Relaxed surfaces of Mg6ZnMnO8 (P4/mmm)

Miller indices refer to the conventional cell with roughly a = 4.3 Å, c = 8.6 Å. A slab's termination, or an adsorbate's site, needn't be the most stable one. Unless it was free, the lattice is the bulk crystal's, which may come from another functional.

A (001) slab (24 Mg, 4 Mn, 32 O and 4 Zn atoms), relaxed in r2SCAN+U with the first 32 atoms held:
64
Lattice="6.0196 0 0 0 6.0196 0 0 0 29.186" pbc="T T F"
O 0 0 11.406
O 3.01 0 11.357
Mg 1.505 1.505 11.382
Mg 4.515 1.505 11.382
O 0 3.01 11.357
O 3.01 3.01 11.406
Mg 1.505 4.515 11.382
Mg 4.515 4.515 11.382
Mg 0 0 13.531
Mn 3.01 0 13.531
O 1.505 1.505 13.531
O 4.515 1.505 13.531
Mn 0 3.01 13.531
Mg 3.01 3.01 13.531
O 1.505 4.515 13.531
O 4.515 4.515 13.531
O 0 0 15.655
O 3.01 0 15.704
Mg 1.505 1.505 15.68
Mg 4.515 1.505 15.68
O 0 3.01 15.704
O 3.01 3.01 15.655
Mg 1.505 4.515 15.68
Mg 4.515 4.515 15.68
Mg 0 0 17.778
Zn 3.01 0 17.778
O 1.505 1.505 17.778
O 4.515 1.505 17.778
Zn 0 3.01 17.778
Mg 3.01 3.01 17.778
O 1.505 4.515 17.778
O 4.515 4.515 17.778
O 3.01 0 7.121
O 0 3.01 7.121
O 0 0 7.193
Mg 1.505 1.505 7.223
Mg 4.515 1.505 7.223
O 3.01 3.01 7.193
Mg 1.505 4.515 7.223
Mg 4.515 4.515 7.223
Mg 0 0 9.29
Zn 3.01 0 9.255
O 1.505 1.505 9.291
O 4.515 1.505 9.291
Zn 0 3.01 9.255
Mg 3.01 3.01 9.29
O 1.505 4.515 9.291
O 4.515 4.515 9.291
O 0 0 19.877
O 3.01 0 19.877
Mg 1.505 1.505 19.876
Mg 4.515 1.505 19.876
O 0 3.01 19.877
O 3.01 3.01 19.877
Mg 1.505 4.515 19.876
Mg 4.515 4.515 19.876
Mg 0 0 21.936
Mg 3.01 3.01 21.936
O 1.505 1.505 22.003
O 4.515 1.505 22.003
O 1.505 4.515 22.003
O 4.515 4.515 22.003
Mn 3.01 0 22.09
Mn 0 3.01 22.09

A (112) slab (36 Mg, 6 Mn, 48 O and 6 Zn atoms), relaxed in r2SCAN+U:
96
Lattice="6.0196 0 0 0 10.4118 0 0 0 29.0555" pbc="T T F"
Zn 3.637 6.497 6.998
O 2.812 4.961 7.237
O 4.957 7.671 7.174
O 4.654 2.563 7.38
O 2.89 10.189 7.373
Mg 3.227 1.484 8.149
Mg 4.289 9.203 8.234
Mn 6.006 1.753 8.373
Mg 4.32 4.176 8.404
Mg 1.6 4.429 8.612
Mg 1.599 9.549 8.572
Mg 5.941 6.937 8.66
O 1.403 0.924 9.532
O 4.552 0.867 9.636
O 0.047 3.503 9.564
O 4.534 5.949 9.625
O 0.016 8.705 9.554
O 2.964 3.439 9.688
O 1.395 6.069 9.654
O 2.985 8.618 9.701
Mn 3.023 0.001 10.823
Mg 3.009 5.221 10.843
Mg 1.527 7.757 10.84
Mg 4.433 7.755 10.842
Mg 5.973 10.4 10.833
Mg 1.496 2.595 10.854
Mg 4.483 2.592 10.856
Zn 5.98 5.174 10.875
O 2.985 1.739 12.094
O 6 1.727 12.065
O 1.48 4.32 12.082
O 4.497 4.305 12.083
O 2.989 6.906 12.091
O 5.985 6.908 12.051
O 1.483 9.547 12.052
O 4.496 9.527 12.075
Mg 1.481 0.865 13.304
Mg 4.495 0.867 13.315
Mg 5.999 3.447 13.304
Zn 2.985 3.451 13.297
Mg 1.48 6.033 13.293
Mg 4.495 6.034 13.301
Mg 2.988 8.663 13.303
Mn 6.001 8.659 13.291
O 5.999 0.019 14.547
O 1.483 2.582 14.527
O 4.493 2.581 14.528
O 2.989 5.143 14.507
O 5.997 5.185 14.531
O 1.484 7.787 14.522
O 4.494 7.787 14.533
O 2.988 10.389 14.523
Mg 1.485 4.296 15.741
Mg 2.989 1.716 15.751
Zn 5.995 1.711 15.758
Mg 4.491 4.297 15.751
Mn 2.992 6.915 15.764
Mg 5.998 6.911 15.752
Mg 1.485 9.54 15.754
Mg 4.489 9.541 15.762
O 4.49 0.842 16.973
O 1.487 0.857 16.971
O 2.99 3.435 16.99
O 5.995 3.424 16.961
O 1.486 6.047 16.98
O 4.492 6.027 17.003
O 2.975 8.666 17.003
O 5.998 8.668 16.964
Mg 1.473 2.57 18.199
Mg 4.506 2.567 18.202
Mn 0.014 5.161 18.233
Mg 2.963 5.174 18.222
Mg 1.423 7.819 18.213
Mg 4.537 7.817 18.215
Zn 2.97 10.4 18.18
Mg 6.019 10.353 18.212
O 5.973 1.722 19.366
O 1.543 4.295 19.419
O 5.995 6.956 19.354
O 4.404 9.505 19.401
O 1.524 9.625 19.429
O 3.057 1.659 19.491
O 4.412 4.239 19.523
O 3.025 6.87 19.501
Mg 4.61 0.733 20.443
Mg 2.931 8.638 20.395
Mg 4.608 6.026 20.484
Mg 1.31 0.987 20.651
Mn 2.997 3.409 20.682
Mg 1.278 6.373 20.822
Mg 0.218 3.679 20.907
O 1.645 2.599 21.675
O 5.9 5.386 21.683
O 5.822 0.202 21.819
O 1.947 7.904 21.882
Zn 0.628 9.079 22.06

A (201) slab (60 Mg, 10 Mn, 80 O and 10 Zn atoms), relaxed in r2SCAN+U with the first 64 atoms held:
160
Lattice="8.513 0 0 4.2565 17.5156 0 0 0 24.126" pbc="T T F"
O 2.128 8.701 10.244
O 6.385 8.701 10.244
Mg 4.256 8.725 10.25
Mg 8.513 8.725 10.25
O 4.256 17.506 10.256
Mg 6.385 17.483 10.25
O 8.513 17.506 10.256
Mg 10.641 17.483 10.25
O 2.128 2.052 10.773
Mg 4.256 2.052 10.773
O 6.385 2.052 10.773
Mg 8.513 2.052 10.773
O 4.256 10.809 10.773
Mn 6.385 10.809 10.773
O 8.513 10.809 10.773
Mn 10.641 10.809 10.773
Mg 2.128 4.136 11.295
O 4.256 4.112 11.289
Mg 6.385 4.136 11.295
O 8.513 4.112 11.289
Mg 4.256 12.894 11.295
O 6.385 12.918 11.301
Mg 8.513 12.894 11.295
O 10.641 12.918 11.301
O 2.128 6.172 11.805
Mg 4.256 6.172 11.805
O 6.385 6.172 11.805
Mg 8.513 6.172 11.805
O 4.256 14.93 11.805
Zn 6.385 14.93 11.805
O 8.513 14.93 11.805
Zn 10.641 14.93 11.805
Mg 2.128 8.208 12.315
O 4.256 8.231 12.321
Mg 6.385 8.208 12.315
O 8.513 8.231 12.321
O 6.385 16.942 12.309
O 10.641 16.942 12.309
Mg 4.256 16.965 12.315
Mg 8.513 16.965 12.315
Mn 2.128 1.534 12.837
O 4.256 1.534 12.837
Mn 6.385 1.534 12.837
O 8.513 1.534 12.837
Mg 4.256 10.292 12.837
O 6.385 10.292 12.837
Mg 8.513 10.292 12.837
O 10.641 10.292 12.837
O 2.128 3.643 13.365
Mg 4.256 3.619 13.359
O 6.385 3.643 13.365
Mg 8.513 3.619 13.359
O 4.256 12.353 13.353
Mg 6.385 12.377 13.359
O 8.513 12.353 13.353
Mg 10.641 12.377 13.359
Zn 2.128 5.655 13.869
O 4.256 5.655 13.869
Zn 6.385 5.655 13.869
O 8.513 5.655 13.869
Mg 4.256 14.412 13.869
O 6.385 14.412 13.869
Mg 8.513 14.412 13.869
O 10.641 14.412 13.869
O 6.385 14.133 7.13
O 10.641 14.133 7.13
Mg 2.128 5.444 7.242
O 4.256 5.384 7.185
Mg 6.385 5.444 7.242
O 8.513 5.384 7.185
Mg 4.256 14.203 7.221
Mg 8.513 14.203 7.221
O 2.128 7.36 7.659
O 6.385 7.36 7.659
Zn 6.385 16.031 7.715
Zn 10.641 16.031 7.715
O 4.256 16.075 7.742
O 8.513 16.075 7.742
Mg 4.256 7.303 7.761
Mg 8.513 7.303 7.761
O 2.128 0.476 8.199
O 6.385 0.476 8.199
O 4.256 9.287 8.245
Mg 6.385 9.289 8.249
O 8.513 9.287 8.245
Mg 10.641 9.289 8.249
Mg 4.256 0.495 8.255
Mg 8.513 0.495 8.255
O 6.385 11.298 8.641
O 10.641 11.298 8.641
Mn 2.128 2.518 8.667
O 4.256 2.509 8.734
Mn 6.385 2.518 8.667
O 8.513 2.509 8.734
Mg 4.256 11.255 8.762
Mg 8.513 11.255 8.762
O 2.128 4.628 9.134
Mg 4.256 4.603 9.096
O 6.385 4.628 9.134
Mg 8.513 4.603 9.096
O 4.256 13.346 9.106
O 8.513 13.346 9.106
Mg 6.385 13.353 9.068
Mg 10.641 13.353 9.068
Zn 2.128 6.703 9.751
O 4.256 6.691 9.773
Zn 6.385 6.703 9.751
O 8.513 6.691 9.773
O 6.385 15.436 9.767
O 10.641 15.436 9.767
Mg 4.256 15.462 9.772
Mg 8.513 15.462 9.772
O 2.128 7.681 14.352
Mg 4.256 7.669 14.358
O 6.385 7.681 14.352
Mg 8.513 7.669 14.358
O 4.256 16.473 14.363
Mg 6.385 16.45 14.367
O 8.513 16.473 14.363
Mg 10.641 16.45 14.367
O 2.128 1.05 15.07
Mg 4.256 1.06 15.079
O 6.385 1.05 15.07
Mg 8.513 1.06 15.079
O 4.256 9.825 15.088
Mn 6.385 9.82 15.131
O 8.513 9.825 15.088
Mn 10.641 9.82 15.131
Mg 2.128 3.141 15.356
O 4.256 3.114 15.366
Mg 6.385 3.141 15.356
O 8.513 3.114 15.366
Mg 4.256 11.94 15.364
O 6.385 11.939 15.411
Mg 8.513 11.94 15.364
O 10.641 11.939 15.411
Mg 4.256 5.089 15.864
Mg 8.513 5.089 15.864
O 4.256 13.884 15.909
Zn 6.385 13.88 15.905
O 8.513 13.884 15.909
Zn 10.641 13.88 15.905
O 2.128 5.069 15.978
O 6.385 5.069 15.978
O 4.256 7.045 16.361
O 8.513 7.045 16.361
Mg 2.128 7.053 16.362
Mg 6.385 7.053 16.362
O 6.385 15.828 16.399
O 10.641 15.828 16.399
Mg 4.256 15.85 16.365
Mg 8.513 15.85 16.365
O 4.256 0.242 17.017
O 8.513 0.242 17.017
Mg 4.256 8.9 16.965
Mg 8.513 8.9 16.965
Mn 2.128 0.259 17.069
Mn 6.385 0.259 17.069
O 6.385 8.921 17.094
O 10.641 8.921 17.094
